Relaxed structures: I4/mmm WSi2(001) on I-42d ZnSnSb2(100)

8 cells of WSi2(001) on 1 of ZnSnSb2(100), with [100] along [010]; the film is strained by −1.6% and −1.9% in the plane and +0.8% along its normal. The learned potential PET-MAD placed the film on the substrate, for up to three pairs of terminations. DFT then relaxed up to 6 Å on each side of the interface, with the rest of the substrate held and the rest of the film rigid, and the same atoms of each slab alone.

The interface (28 Sb, 48 Si, 14 Sn, 24 W and 14 Zn atoms), relaxed in r2SCAN+rVV10:
128
Lattice="6.2872 0 0 0 12.6159 0 0 0 48" pbc="T T F"
Sb 1.197 2.341 7.314
Sb 5.503 4.49 7.356
Sn 3.279 3.416 8.989
Zn 0.417 0.639 9.146
Sn 0.525 6.521 9.059
Zn 2.335 8.564 9.44
Sb 1.504 11.023 10.229
Sb 4.619 7.722 10.482
Sb 4.748 1.572 10.564
Sb 1.657 4.729 10.9
Zn 6.251 3.111 12.102
Sn 6.218 9.465 12.057
Sn 3.087 12.535 12.099
Zn 3.195 6.328 12.187
Sb 4.715 4.731 13.518
Sb 1.404 1.577 13.686
Sb 1.74 7.885 13.686
Sb 4.715 11.039 13.855
Zn 0 0 15.258
Sn 3.144 3.154 15.258
Sn 0 6.308 15.258
Zn 3.144 9.462 15.258
Sb 1.572 11.039 16.662
Sb 4.884 1.577 16.83
Sb 4.547 7.885 16.83
Sb 1.572 4.731 16.998
Sn 3.144 0 18.402
Zn 0 3.154 18.402
Zn 3.144 6.308 18.402
Sn 0 9.462 18.402
Sb 4.715 4.731 19.805
Sb 1.404 1.577 19.974
Sb 1.74 7.885 19.974
Sb 4.715 11.039 20.142
Zn 0 0 21.545
Sn 3.144 3.154 21.545
Sn 0 6.308 21.545
Zn 3.144 9.462 21.545
Sb 1.572 11.039 22.949
Sb 4.884 1.577 23.117
Sb 4.547 7.885 23.117
Sb 1.572 4.731 23.285
Sn 3.183 0.007 24.694
Zn 0.005 3.092 24.683
Zn 3.13 6.386 24.68
Sn 6.225 9.477 24.694
Sb 4.709 4.746 26.005
Sb 1.375 1.482 26.29
Sb 1.764 8.011 26.297
Sb 4.679 11.024 26.537
Sn 2.695 3.606 27.675
Sb 0.471 5.854 27.697
Zn 0.625 11.985 27.846
Zn 2.417 10.131 27.914
Sn 4.585 8.051 28.432
Sb 4.837 1.509 28.554
Si 3.168 6.39 30.139
Si 0.01 9.514 30.125
Si 0.068 0.001 30.229
Si 3.191 0.058 30.169
Si 0.03 3.206 30.167
Si 3.141 3.243 30.244
Si 3.133 9.531 30.219
Si 0.041 6.351 30.272
W 1.605 1.629 31.517
W 4.757 1.633 31.52
W 4.735 4.787 31.518
W 1.587 7.948 31.528
W 4.732 7.933 31.532
W 4.742 11.093 31.521
W 1.596 4.798 31.628
W 1.611 11.089 31.616
Si 0.026 0.056 32.831
Si 3.18 0.064 32.811
Si 0.023 3.211 32.811
Si 3.178 3.205 32.838
Si 0.017 6.372 32.847
Si 3.171 6.374 32.811
Si 0.021 9.514 32.806
Si 3.174 9.51 32.833
Si 1.599 1.633 34.135
Si 4.746 1.633 34.139
Si 1.6 4.789 34.139
Si 4.74 4.788 34.136
Si 1.597 7.945 34.137
Si 4.74 7.946 34.138
Si 1.6 11.096 34.136
Si 4.742 11.096 34.137
W 0.027 0.058 35.462
W 3.171 0.058 35.462
W 0.027 3.212 35.462
W 3.171 3.212 35.462
W 0.027 6.366 35.462
W 3.171 6.366 35.462
W 0.027 9.52 35.462
W 3.171 9.52 35.462
Si 1.6 1.633 36.767
Si 4.743 1.633 36.767
Si 1.6 4.787 36.767
Si 4.743 4.787 36.767
Si 1.6 7.941 36.767
Si 4.743 7.941 36.767
Si 1.6 11.095 36.767
Si 4.743 11.095 36.767
Si 0.03 0.055 38.083
Si 3.173 0.055 38.083
Si 0.03 3.209 38.083
Si 3.173 3.209 38.083
Si 0.03 6.363 38.083
Si 3.173 6.363 38.083
Si 0.03 9.517 38.083
Si 3.173 9.517 38.083
W 1.6 1.633 39.331
W 4.744 1.633 39.331
W 1.6 4.787 39.331
W 4.744 4.787 39.331
W 1.6 7.941 39.331
W 4.744 7.941 39.331
W 1.6 11.095 39.331
W 4.744 11.095 39.331
Si 0.032 0.056 40.654
Si 3.176 0.056 40.654
Si 0.032 3.21 40.654
Si 3.176 3.21 40.654
Si 0.032 6.364 40.654
Si 3.176 6.364 40.654
Si 0.032 9.518 40.654
Si 3.176 9.518 40.654

The slab of I-42d ZnSnSb2(100) alone (28 Sb, 14 Sn and 14 Zn atoms), relaxed in r2SCAN+rVV10:
56
Lattice="6.2872 0 0 0 12.6159 0 0 0 35.84" pbc="T T F"
Sb 1.197 2.341 6.837
Sb 5.503 4.49 6.878
Sn 3.279 3.416 8.512
Sn 0.525 6.521 8.582
Zn 0.417 0.639 8.669
Zn 2.335 8.564 8.962
Sb 1.504 11.023 9.752
Sb 4.619 7.722 10.005
Sb 4.748 1.572 10.086
Sb 1.657 4.729 10.422
Zn 6.251 3.111 11.624
Sn 6.218 9.465 11.58
Sn 3.087 12.535 11.621
Zn 3.195 6.328 11.709
Sb 4.715 4.731 13.04
Sb 1.404 1.577 13.209
Sb 1.74 7.885 13.209
Sb 4.715 11.039 13.377
Zn 0 0 14.78
Sn 3.144 3.154 14.78
Sn 0 6.308 14.78
Zn 3.144 9.462 14.78
Sb 1.572 11.039 16.184
Sb 4.884 1.577 16.352
Sb 4.547 7.885 16.352
Sb 1.572 4.731 16.52
Sn 3.144 0 17.924
Zn 0 3.154 17.924
Zn 3.144 6.308 17.924
Sn 0 9.462 17.924
Sb 4.715 4.731 19.328
Sb 1.404 1.577 19.496
Sb 1.74 7.885 19.496
Sb 4.715 11.039 19.664
Zn 0 0 21.068
Sn 3.144 3.154 21.068
Sn 0 6.308 21.068
Zn 3.144 9.462 21.068
Sb 1.572 11.039 22.471
Sb 4.884 1.577 22.639
Sb 4.547 7.885 22.639
Sb 1.572 4.731 22.808
Zn 3.077 6.342 24.137
Zn 0.028 3.118 24.227
Sn 3.204 12.524 24.228
Sn 0.075 9.469 24.257
Sb 4.63 4.746 25.43
Sb 1.532 1.566 25.754
Sb 1.672 7.735 25.85
Sb 4.785 11.009 26.107
Zn 3.944 8.566 26.9
Zn 5.852 0.639 27.156
Sn 3 3.409 27.32
Sn 5.776 6.532 27.269
Sb 5.086 2.338 28.994
Sb 0.765 4.478 28.958

The strained slab of I4/mmm WSi2(001) alone (48 Si and 24 W atoms), relaxed in r2SCAN+rVV10:
72
Lattice="6.2872 0 0 0 12.6159 0 0 0 24" pbc="T T F"
Si 3.138 0.1 6.788
Si 6.282 0.1 6.788
Si 3.138 3.254 6.787
Si 6.282 3.254 6.788
Si 3.138 6.408 6.788
Si 6.282 6.408 6.788
Si 3.138 9.562 6.788
Si 6.282 9.562 6.788
W 1.566 1.677 8.103
W 4.71 1.677 8.103
W 1.566 4.831 8.103
W 4.71 4.831 8.103
W 1.566 7.985 8.103
W 4.71 7.985 8.103
W 1.566 11.139 8.103
W 4.71 11.139 8.103
Si 3.138 0.1 9.372
Si 6.282 0.1 9.372
Si 3.138 3.254 9.372
Si 6.282 3.254 9.372
Si 3.138 6.408 9.372
Si 6.282 6.408 9.372
Si 3.138 9.562 9.372
Si 6.282 9.562 9.372
Si 1.567 1.675 10.679
Si 4.71 1.675 10.679
Si 1.567 4.829 10.679
Si 4.71 4.829 10.679
Si 1.567 7.983 10.679
Si 4.71 7.983 10.679
Si 1.567 11.137 10.679
Si 4.71 11.137 10.679
W 3.139 0.098 12
W 6.282 0.098 12
W 3.139 3.252 12
W 6.282 3.252 12
W 3.139 6.406 12
W 6.282 6.406 12
W 3.139 9.56 12
W 6.282 9.56 12
Si 1.568 1.673 13.304
Si 4.711 1.673 13.304
Si 1.568 4.827 13.304
Si 4.711 4.827 13.304
Si 1.568 7.981 13.304
Si 4.711 7.981 13.304
Si 1.568 11.135 13.304
Si 4.711 11.135 13.304
Si 3.141 0.095 14.62
Si 6.285 0.095 14.62
Si 3.141 3.249 14.62
Si 6.285 3.249 14.62
Si 3.141 6.403 14.62
Si 6.285 6.403 14.62
Si 3.141 9.557 14.62
Si 6.285 9.557 14.62
W 1.568 1.673 15.868
W 4.712 1.673 15.868
W 1.568 4.827 15.868
W 4.712 4.827 15.868
W 1.568 7.981 15.868
W 4.712 7.981 15.868
W 1.568 11.135 15.868
W 4.712 11.135 15.868
Si 0 0.096 17.192
Si 3.143 0.096 17.192
Si 0 3.25 17.192
Si 3.143 3.25 17.192
Si 0 6.404 17.192
Si 3.143 6.404 17.192
Si 0 9.558 17.192
Si 3.143 9.558 17.192
